Relaxed surfaces of AlGaO3 (Pna21)

Miller indices refer to the conventional cell with roughly a = 4.9 Å, b = 8.5 Å, c = 9.1 Å. A slab's termination, or an adsorbate's site, needn't be the most stable one. Unless it was free, the lattice is the bulk crystal's, which may come from another functional.

A (011) slab (16 Al, 16 Ga and 48 O atoms), relaxed in r2SCAN with the first 34 atoms held:
80
Lattice="4.8869 0 0 0 12.5028 0 0 0 25.9527" pbc="T T F"
O 0.813 3.183 10.651
O 1.63 9.434 10.651
Ga 4.025 2.367 10.958
Ga 3.305 8.619 10.958
O 4.782 0.62 11.087
O 2.548 6.871 11.087
Ga 1.601 0.305 11.589
Ga 0.843 6.556 11.589
O 3.195 4.124 11.686
O 4.135 10.375 11.686
O 2.567 1.731 12.203
O 4.763 7.983 12.203
Al 1.541 3.381 12.33
Al 0.903 9.632 12.33
O 0.752 5.113 12.746
O 1.692 11.365 12.746
O 4.85 2.707 13.206
O 2.481 8.958 13.206
Al 3.984 4.42 13.443
Al 3.346 10.671 13.443
O 3.256 6.081 13.757
O 4.074 12.333 13.757
Al 3.401 1.545 13.966
Al 3.929 7.796 13.966
O 2.406 3.499 14.055
O 0.037 9.75 14.055
Ga 1.582 5.718 14.549
Ga 0.861 11.97 14.549
O 1.756 1.085 14.649
O 0.688 7.337 14.649
O 0.124 4.432 15.097
O 2.32 10.684 15.097
Al 0.958 2.661 15.162
Al 1.486 8.912 15.162
O 3.229 3.103 6.763
O 4.101 9.354 6.763
O 3.163 0.122 7.266
O 4.168 6.373 7.266
Al 3.743 4.599 7.436
Al 3.587 10.85 7.436
Al 3.82 1.745 7.686
Al 3.51 7.997 7.686
O 0.473 4.226 7.966
O 1.97 10.477 7.966
O 0.675 1.509 8.161
O 1.768 7.76 8.161
Ga 0.95 6.067 8.349
Ga 1.494 12.318 8.349
O 2.574 4.895 8.82
O 4.756 11.146 8.82
Al 1.485 3.09 8.952
Al 0.958 9.341 8.952
O 3.112 2.302 9.273
O 4.218 8.553 9.273
O 0.137 5.98 10.01
O 2.306 12.232 10.01
Ga 3.354 5.4 10.415
Ga 3.977 11.651 10.415
O 4.234 1.9 15.492
O 3.096 8.152 15.492
O 2.255 5.57 16.324
O 0.188 11.822 16.324
Ga 3.94 4.976 16.613
Ga 3.39 11.228 16.613
O 1.751 2.722 16.769
O 0.693 8.973 16.769
Ga 3.436 1.863 17.17
Ga 3.894 8.114 17.17
O 2.668 0.18 17.489
O 4.662 6.431 17.489
O 4.088 3.561 17.712
O 3.243 9.812 17.712
Ga 1.522 6.05 18.093
Ga 0.922 12.301 18.093
Al 0.815 3.094 18.244
Al 1.628 9.345 18.244
O 0.156 1.413 18.497
O 2.287 7.665 18.497
O 1.488 4.499 18.983
O 0.955 10.75 18.983

A (010) slab (16 Al, 16 Ga and 48 O atoms), relaxed in r2SCAN:
80
Lattice="4.8869 0 0 0 9.1407 0 0 0 31.3074" pbc="T T F"
O 0.157 3.577 6.802
O 2.772 5.746 6.966
Ga 1.39 4.723 7.402
Ga 4.166 2.751 8.109
Al 3.539 6.429 8.33
O 2.402 3.244 8.361
O 4.471 0.893 8.454
O 0.414 6.063 8.538
O 2.53 8.061 8.668
Al 1.039 9.091 8.81
O 4.807 3.385 9.811
O 2.915 5.739 9.863
Al 3.47 0.006 9.995
O 1.893 1.008 9.967
Ga 1.648 2.849 9.974
O 0.135 8.095 10.014
Al 1.323 6.617 10.104
Ga 3.965 4.64 10.985
O 2.365 7.98 11.236
O 4.166 0.991 11.387
O 0.696 5.507 11.388
O 2.54 3.392 11.495
Ga 0.903 0.113 11.78
Al 3.429 2.06 12.696
Al 1.502 4.499 12.735
Ga 3.298 7.321 12.659
O 3.142 5.485 12.775
O 0.117 7.898 12.845
O 1.802 1.241 12.913
O 4.827 3.419 12.918
O 2.396 3.409 14.077
O 4.227 1.246 14.155
O 0.727 5.481 14.237
O 2.562 7.899 14.243
Al 3.957 4.51 14.258
Al 0.985 2.042 14.352
Ga 0.861 7.318 14.413
Ga 3.33 0.127 15.325
O 0.115 3.385 15.484
O 3.23 5.503 15.632
O 1.657 0.932 15.675
O 4.772 7.955 15.823
Ga 1.556 4.698 15.983
Ga 4.026 2.747 16.895
Al 3.902 6.613 16.955
Al 0.93 9.08 17.049
O 4.16 0.911 17.071
O 2.324 3.328 17.065
O 0.66 5.817 17.152
O 2.491 7.979 17.23
O 3.085 5.812 18.395
O 0.06 7.989 18.39
O 1.745 0.915 18.532
O 4.77 3.327 18.462
Ga 1.589 2.751 18.648
Al 1.458 6.631 18.612
Al 3.384 9.07 18.572
Ga 3.984 4.684 19.527
O 2.347 7.962 19.812
O 4.191 0.936 19.919
O 0.72 5.562 19.921
O 2.522 3.41 20.071
Ga 0.922 0.07 20.322
Al 3.564 2.046 21.204
O 4.752 3.525 21.294
Al 1.417 4.576 21.313
O 2.993 5.579 21.341
Ga 3.239 7.419 21.333
O 1.972 1.169 21.444
O 0.08 7.956 21.496
Al 3.848 4.521 22.497
O 2.356 3.49 22.639
O 4.473 1.492 22.77
O 0.416 5.463 22.853
O 2.485 7.815 22.946
Al 1.348 1.859 22.977
Ga 0.721 7.322 23.198
Ga 3.497 0.152 23.906
O 2.115 1.176 24.341
O 4.73 8.148 24.506

A (100) slab (24 Al, 24 Ga and 72 O atoms), relaxed in r2SCAN:
120
Lattice="8.5303 0 0 0 9.1407 0 0 0 29.6682" pbc="T T F"
O 5.808 3.154 6.961
O 8.266 4.386 7.23
O 2.994 4.796 7.477
O 7.168 7.881 7.612
Al 7.283 2.935 7.809
Ga 7.445 6.139 7.78
Ga 4.62 4.111 7.855
Al 1.36 4.707 7.897
O 8.315 1.453 8.189
O 5.736 5.642 8.437
O 2.838 0.822 8.496
O 0.701 6.21 8.584
Al 7.266 0.011 8.785
O 5.793 1.038 8.999
Ga 1.379 1.588 9.156
O 1.424 3.606 9.392
Ga 4.123 0.059 9.512
O 7.059 3.378 9.531
O 4.261 3.468 9.614
Al 1.164 7.156 9.986
Ga 5.534 6.268 10.145
O 8.45 8.428 10.072
Al 5.687 2.406 10.318
O 2.773 7.787 10.324
Al 2.916 4.368 10.381
O 5.502 8.082 10.374
Ga 8.302 4.291 10.499
O 7.219 5.851 10.905
O 1.356 1.301 11.025
O 1.436 5.551 11.024
O 4.388 1.173 11.124
O 4.072 5.664 11.179
O 6.958 1.236 11.423
Ga 0.096 0.106 11.827
O 5.762 3.37 11.919
Al 5.63 0.003 11.967
Ga 2.863 1.712 11.956
O 2.803 3.58 12.004
Al 3.006 7.149 12.052
O 8.515 3.587 12.163
Ga 7.239 6.393 12.658
O 1.374 7.912 12.651
Al 7.109 2.519 12.822
Ga 4.553 4.433 12.783
Al 1.357 4.616 12.783
O 4.256 8.222 12.778
O 7.086 8.235 12.79
O 5.672 5.836 13.431
O 2.692 5.763 13.47
O 8.358 1.222 13.552
O 2.767 1.229 13.691
O 0.113 5.792 13.686
O 5.772 1.189 13.757
O 6.985 3.374 14.449
O 1.409 3.675 14.421
Al 1.271 7.173 14.401
Ga 3.971 9.098 14.431
Al 7.133 0.088 14.472
Ga 1.253 1.825 14.518
O 4.236 3.675 14.488
Ga 8.236 4.527 15.237
Al 2.867 4.659 15.196
Ga 5.518 6.395 15.15
O 2.72 7.945 15.219
O 5.674 8.245 15.248
O 8.501 8.245 15.18
Al 5.536 2.603 15.267
O 1.507 5.759 15.911
O 4.379 1.222 15.982
O 7.032 5.8 15.978
O 4.093 5.792 16.116
O 6.958 1.193 16.198
O 1.407 1.266 16.237
Al 2.843 7.09 16.846
Al 5.623 0.046 16.885
O 2.821 3.664 16.878
O 8.521 3.652 16.891
Ga 0.288 9.004 16.885
Ga 2.974 1.823 17.01
O 5.64 3.342 17.017
O 4.25 8.157 17.505
Al 7.271 2.578 17.616
Al 1.365 4.574 17.701
Ga 7.128 6.283 17.712
O 1.497 7.94 17.749
O 7.068 8.15 17.664
Ga 4.362 4.676 17.841
O 2.693 5.806 18.245
O 8.337 1.094 18.49
O 0.123 5.743 18.544
O 5.701 0.981 18.644
O 5.621 5.871 18.644
O 2.954 1.281 18.763
Ga 4.037 8.862 19.17
O 7.038 3.217 19.344
O 1.236 3.512 19.294
Al 7.181 8.939 19.287
Al 1.421 6.976 19.35
Ga 1.269 1.697 19.524
O 4.185 3.858 19.596
Al 5.429 2.586 19.683
O 2.794 7.949 20.137
O 8.526 8.039 20.054
Ga 8.388 4.629 20.156
O 5.689 8.177 20.277
Ga 5.644 6.158 20.512
O 1.527 5.608 20.67
Al 3.001 4.581 20.884
O 4.966 1.64 21.084
O 1.471 1.072 21.231
O 7.104 5.393 21.173
O 4.05 6.023 21.479
Al 5.625 0.137 21.771
Ga 0.354 8.682 21.813
Ga 3.18 1.568 21.888
Al 3.017 7.505 21.859
O 2.903 3.311 22.057
O 7.259 0.225 22.191
O 4.001 8.956 22.438
O 1.543 7.725 22.708

A (112) slab (32 Al, 32 Ga and 96 O atoms), relaxed in r2SCAN with the first 65 atoms held:
160
Lattice="9.831 0 0 4.8584 12.4689 0 0 0 27.0344" pbc="T T F"
O 1.466 3.25 11.124
Ga 7.55 7.676 11.142
O 13.337 9.442 11.17
O 8.688 9.339 11.282
Ga 3.195 7.457 11.377
Al 2.013 1.412 11.46
Ga 5.221 9.989 11.497
Ga 9.582 3.618 11.645
O 12.572 11.946 11.619
O 7.005 5.984 11.779
O 11.906 5.99 11.773
O 7.769 12.192 11.835
Al 2.889 4.331 11.928
O 3.607 2.269 12.14
O 10.989 8.547 12.092
Ga 9.179 0.424 12.237
O 6.221 8.601 12.152
Al 11.915 10.325 12.188
O 8.603 2.243 12.285
Al 10.362 6.755 12.42
Ga 4.825 0.206 12.473
O 4.543 4.9 12.494
Ga 6.87 2.76 12.57
O 10.26 10.932 12.712
O 9.508 5.071 12.791
O 5.296 11.241 12.861
Al 9.281 9.435 13.146
O 8.767 7.498 13.224
O 3.771 7.64 13.187
O 1.385 1.219 13.271
O 6.153 1.282 13.32
Al 7.826 5.828 13.42
O 2.232 3.885 13.588
Al 6.978 11.924 13.569
Ga 5.505 7.963 13.681
O 7.035 4.119 13.817
O 7.799 10.3 13.847
O 12.729 10.294 13.853
O 3.686 0.47 14.121
Al 3.093 2.336 14.078
O 8.868 0.366 14.233
Ga 5.12 4.792 14.25
O 10.908 6.558 14.278
O 6.259 6.455 14.39
Ga 10.597 4.573 14.486
Ga 2.792 7.105 14.606
Al 4.442 10.997 14.568
O 10.143 9.062 14.727
Ga 7.153 0.734 14.753
O 4.576 3.1 14.888
O 9.477 3.106 14.882
O 5.339 9.308 14.943
Al 10.29 1.447 15.036
O 8.56 5.663 15.201
O 6.036 11.854 15.248
O 3.792 5.717 15.26
Al 9.486 7.44 15.296
Ga 11.609 10.009 15.346
O 11.032 11.828 15.393
Al 7.932 3.871 15.529
O 2.114 2.016 15.602
Ga 7.254 9.791 15.581
Ga 9.299 12.345 15.678
O 7.831 8.048 15.821
O 7.079 2.187 15.899
O 3.491 0.892 6.809
O 7.038 9.217 7.166
Ga 4.949 1.113 7.739
O 8.664 6.496 7.714
O 3.039 3.905 7.786
O 5.667 11.999 7.939
O 4.19 6.228 8.032
Al 8.052 8.089 7.993
Ga 2.243 0.691 8.105
O 10.92 12.204 8.123
Ga 5.93 10.207 8.169
O 10.58 1.947 8.345
Al 4.531 4.386 8.529
O 4.466 9.003 8.541
Ga 9.897 10.745 8.541
O 5.383 2.634 8.622
Ga 2.472 6.272 8.618
O 9.518 8.952 8.613
O 8.318 11.52 8.948
Ga 1.809 3.309 9.014
O 10.967 5.155 8.971
Al 5.209 7.397 8.963
Al 9.522 0.581 9.068
O 6.148 4.929 9.183
Ga 9.212 5.711 9.21
O 13.274 11.511 9.166
O 7.884 1.486 9.36
O 6.91 7.745 9.366
Al 12.92 9.778 9.413
Ga 7.154 3.229 9.459
O 11.995 7.906 9.532
O 2.935 1.649 9.73
O 8.709 4.124 10.021
O 11.171 10.291 9.975
Al 11.845 12.441 9.95
O 6.196 10.385 10.056
O 3.874 4.157 10.263
Al 10.292 8.612 10.299
Al 4.508 2.313 10.497
O 4.678 6.8 10.53
O 9.451 6.987 10.636
Ga 7.867 10.875 10.592
O 0.47 0.672 10.739
O 5.414 0.696 10.682
Al 5.529 5.194 11.01
O 6.087 3.282 11.052
O 12.658 8.367 15.926
O 13.527 10.805 16.234
O 6.346 4.591 16.346
O 11.115 4.737 16.341
Al 6.877 6.612 16.294
O 8.617 10.839 16.443
Al 5.346 2.907 16.521
O 9.65 1.04 16.684
Al 4.575 9.055 16.715
Ga 3.011 5.152 16.795
O 4.614 1.261 16.874
O 5.376 7.38 16.939
O 10.309 7.452 16.908
O 6.114 10.057 17.275
Al 5.548 11.933 17.319
Ga 2.513 2.019 17.383
Ga 8.134 1.611 17.528
O 3.825 3.629 17.462
O 8.458 3.573 17.519
O 11.225 10.028 17.476
Al 11.862 8.217 17.759
O 2.194 0.28 17.903
Ga 10.204 4.107 17.888
O 7.667 6.143 17.906
Ga 9.478 10.302 18.034
Al 12.861 10.963 17.998
O 3.051 6.485 18.089
O 7.061 0.261 18.155
Al 6.88 4.5 18.159
O 13.381 9.143 18.203
O 6.202 2.736 18.254
Al 5.444 1.025 18.536
Ga 9.286 7.16 18.465
O 1.448 2.873 18.554
O 14.271 11.726 18.636
Ga 5.032 6.877 18.729
O 8.508 8.892 18.701
O 9.557 11.901 18.985
O 5.416 5.03 19.086
O 10.083 5.481 19.082
Ga 6.694 9.545 19.156
Al 3.991 3.74 19.329
O 11.092 7.735 19.365
Al 7.916 12.448 19.404
O 3.999 1.819 19.488
Al 11.725 6.072 19.531
O 5.83 8.083 19.763
O 7.167 11.047 20.038
O 2.911 4.822 20.147
